Relaxed structures: P6222 TaGe2(0001) on P-3m1 Sb2Te(0001)

3 cells of TaGe2(0001) on 4 of Sb2Te(0001), with [01-10] along [11-20]; the film is strained by +0.7% and +0.7% in the plane and −0.1% along its normal. The learned potential PET-MAD placed the film on the substrate, for up to three pairs of terminations. DFT then relaxed up to 6 Å on each side of the interface, with the rest of the substrate held and the rest of the film rigid, and the same atoms of each slab alone.

The interface (36 Ge, 24 Sb, 18 Ta and 12 Te atoms), relaxed in r2SCAN+rVV10:
90
Lattice="8.6315 0 0 -4.3157 7.4751 0 0 0 43.2" pbc="T T F"
Te 0 2.493 7.158
Te 4.316 2.493 7.158
Te -2.158 6.23 7.158
Te 2.158 6.23 7.158
Sb 2.163 1.25 8.837
Sb 6.478 1.25 8.837
Sb 0.005 4.988 8.837
Sb 4.32 4.988 8.837
Te 0.001 0.002 10.8
Te 4.316 0.002 10.8
Te -2.157 3.739 10.8
Te 2.158 3.739 10.8
Sb 0 2.492 12.719
Sb 4.316 2.492 12.719
Sb -2.158 6.229 12.719
Sb 2.158 6.229 12.719
Te 2.158 1.246 14.41
Te 6.474 1.246 14.41
Te 0 4.983 14.41
Te 4.316 4.983 14.41
Sb 0 0 16.96
Sb 4.316 0 16.96
Sb -2.158 3.737 16.96
Sb 2.158 3.737 16.96
Sb 0.023 2.487 18.495
Sb 4.316 2.499 18.494
Sb -2.16 6.205 18.497
Sb 2.175 6.244 18.523
Sb 6.466 1.404 20.679
Sb 4.219 4.923 20.847
Sb 2.465 0.98 20.852
Sb 0.109 4.851 20.888
Sb 0.011 0.091 22.102
Sb 2.162 3.379 22.381
Sb -2.162 3.938 22.442
Sb 0.463 7.285 22.399
Ge -1.113 2.034 24.538
Ge 4.457 2.533 24.81
Ge -4.122 7.248 24.805
Ge -1.427 7.469 24.844
Ge 0.027 4.951 24.878
Ge 2.867 5.052 24.85
Ta 1.619 2.563 25.046
Ta -2.782 4.946 25.039
Ta 1.394 7.414 25.051
Ge 2.259 1.166 27.147
Ge 5.058 1.275 27.14
Ge -1.995 3.605 27.068
Ta -0.609 1.188 27.155
Ta 3.616 3.709 27.172
Ge 0.727 3.752 27.15
Ge -3.554 6.154 27.216
Ta -0.655 6.222 27.211
Ge 2.293 6.193 27.17
Ge 4.395 0 29.412
Ge 2.959 2.419 29.405
Ta 5.84 2.449 29.426
Ge 0.073 2.479 29.405
Ge -1.357 4.886 29.396
Ta 1.519 4.951 29.424
Ge 4.379 4.954 29.423
Ta -2.798 7.428 29.434
Ge 2.971 7.424 29.414
Ge 4.383 2.437 31.666
Ge -1.347 2.473 31.665
Ta 1.518 2.456 31.663
Ta -2.798 4.947 31.663
Ge 0.068 4.929 31.666
Ge 2.968 4.964 31.665
Ge -4.248 7.42 31.666
Ta 1.518 7.439 31.663
Ge -1.347 7.456 31.665
Ta -0.639 1.208 33.9
Ge 2.275 1.236 33.872
Ge 5.079 1.179 33.876
Ge -2.041 3.728 33.872
Ge 0.763 3.67 33.876
Ta 3.677 3.7 33.9
Ge -3.552 6.162 33.876
Ta -0.639 6.191 33.9
Ge 2.275 6.22 33.872
Ta 5.837 2.457 35.947
Ta 1.521 4.948 35.947
Ta -2.794 7.44 35.947
Ge 2.897 2.449 36.197
Ge 0.137 2.467 36.204
Ge -1.419 4.941 36.197
Ge 4.453 4.959 36.204
Ge 2.897 7.432 36.197
Ge 0.137 7.45 36.204

The strained slab of P6222 TaGe2(0001) alone (36 Ge and 18 Ta atoms), relaxed in r2SCAN+rVV10:
54
Lattice="8.6315 0 0 -4.3157 7.4751 0 0 0 25.6" pbc="T T F"
Ge -1.027 1.817 6.622
Ge -0.232 5.468 6.624
Ge 3.031 0.183 7
Ge 4.342 7.102 6.997
Ge 4.896 2.588 7.153
Ge 2.473 4.699 7.151
Ta -2.692 5.042 7.35
Ta 1.433 2.244 7.35
Ta 1.529 7.381 7.371
Ta -0.621 1.141 9.409
Ge 2.323 1.13 9.449
Ge 5.061 1.214 9.441
Ge -1.983 3.57 9.353
Ge 0.724 3.716 9.353
Ta -0.638 6.145 9.411
Ge 2.311 6.072 9.44
Ge 5.049 6.156 9.449
Ta 3.685 3.643 9.532
Ge 0.084 2.431 11.645
Ge -1.343 4.854 11.646
Ge 2.966 2.364 11.699
Ta 5.843 2.406 11.707
Ta 1.529 4.88 11.707
Ge 4.407 4.922 11.698
Ta -2.787 7.38 11.703
Ge 0.081 7.396 11.684
Ge 2.976 7.365 11.684
Ge -1.337 2.415 13.936
Ta 1.528 2.398 13.934
Ge 4.394 2.379 13.936
Ta -2.788 4.889 13.934
Ge 0.078 4.871 13.936
Ge 2.979 4.906 13.936
Ge -4.237 7.362 13.936
Ge -1.337 7.398 13.936
Ta 1.528 7.381 13.934
Ge 5.09 1.121 16.147
Ge 2.285 1.179 16.143
Ge 0.774 3.612 16.147
Ge -2.031 3.67 16.143
Ge 5.09 6.104 16.147
Ge 2.285 6.162 16.143
Ta -0.629 1.15 16.171
Ta 3.687 3.642 16.171
Ta -0.629 6.133 16.171
Ta 5.847 2.398 18.218
Ta 1.532 4.89 18.218
Ta -2.784 7.382 18.218
Ge 0.147 2.409 18.475
Ge 2.907 2.391 18.468
Ge -1.409 4.883 18.468
Ge 4.463 4.901 18.475
Ge 0.147 7.392 18.475
Ge 2.907 7.374 18.468

The interface (36 Ge, 24 Sb, 18 Ta and 12 Te atoms), relaxed in r2SCAN+rVV10:
90
Lattice="8.6315 0 0 -4.3157 7.4751 0 0 0 43.2" pbc="T T F"
Sb 0.004 0.003 6.99
Sb 4.32 0.003 6.99
Sb -2.154 3.74 6.99
Sb 2.162 3.74 6.99
Sb 0.005 2.499 8.506
Sb 4.321 2.499 8.506
Sb -2.152 6.237 8.506
Sb 2.163 6.237 8.506
Sb 2.154 1.243 10.807
Sb 6.47 1.243 10.807
Sb -0.004 4.981 10.807
Sb 4.312 4.981 10.807
Sb 0 0 12.321
Sb 4.316 0 12.321
Sb -2.158 3.737 12.321
Sb 2.158 3.737 12.321
Te 0 2.492 14.872
Te 4.316 2.492 14.872
Te -2.158 6.229 14.872
Te 2.158 6.229 14.872
Sb 2.158 1.246 16.563
Sb 6.474 1.246 16.563
Sb 0 4.983 16.563
Sb 4.316 4.983 16.563
Te -2.148 3.741 18.434
Te 4.384 0.06 18.558
Te 2.111 3.795 18.556
Te 4.335 7.426 18.556
Sb 4.319 2.398 20.396
Sb 0.097 2.581 20.358
Sb -2.283 6.311 20.362
Sb 2.142 6.282 21.085
Te 2.147 1.26 21.93
Te 6.19 1.363 22.529
Te 0.166 4.647 22.511
Te 4.466 5.271 22.471
Ge -1.007 6.686 24.637
Ge 3.658 3.597 24.933
Ge 7.977 1.121 24.963
Ge 2.078 1.327 25.013
Ge -2.104 3.736 24.964
Ge 2.074 6.111 25.047
Ta 0.74 3.649 25.11
Ta 5.082 1.184 25.169
Ta 5.009 6.164 25.154
Ge -0.072 4.994 27.171
Ge 1.481 2.429 27.316
Ta 7.17 2.396 27.297
Ge 4.257 2.461 27.283
Ge -2.804 4.888 27.258
Ta 2.923 4.903 27.327
Ge 1.48 7.357 27.283
Ge 4.277 7.443 27.291
Ta -1.456 7.412 27.372
Ge 6.493 1.149 29.544
Ge -0.711 3.72 29.501
Ge 3.6 6.19 29.547
Ta 0.737 1.171 29.565
Ge 3.6 1.212 29.553
Ge 2.176 3.646 29.557
Ta 5.048 3.668 29.555
Ge -2.138 6.12 29.554
Ta 0.727 6.152 29.556
Ge 2.179 1.197 31.798
Ta 5.044 1.18 31.796
Ge 7.91 1.161 31.798
Ta 0.729 3.672 31.796
Ge 3.595 3.653 31.798
Ge 6.495 3.689 31.798
Ge -0.721 6.145 31.798
Ge 2.179 6.181 31.798
Ta 5.044 6.164 31.796
Ge 4.29 2.395 34.009
Ta 7.204 2.424 34.033
Ge 1.486 2.453 34.005
Ge -2.83 4.944 34.005
Ge -0.026 4.887 34.009
Ta 2.888 4.916 34.033
Ta -1.428 7.407 34.033
Ge 1.486 7.436 34.005
Ge 4.29 7.378 34.009
Ta 0.732 1.181 36.08
Ta 5.048 3.673 36.08
Ta 0.732 6.164 36.08
Ge 3.664 1.191 36.337
Ge 6.423 1.174 36.33
Ge -0.652 3.683 36.337
Ge 2.108 3.665 36.33
Ge -2.208 6.157 36.33
Ge 3.664 6.175 36.337
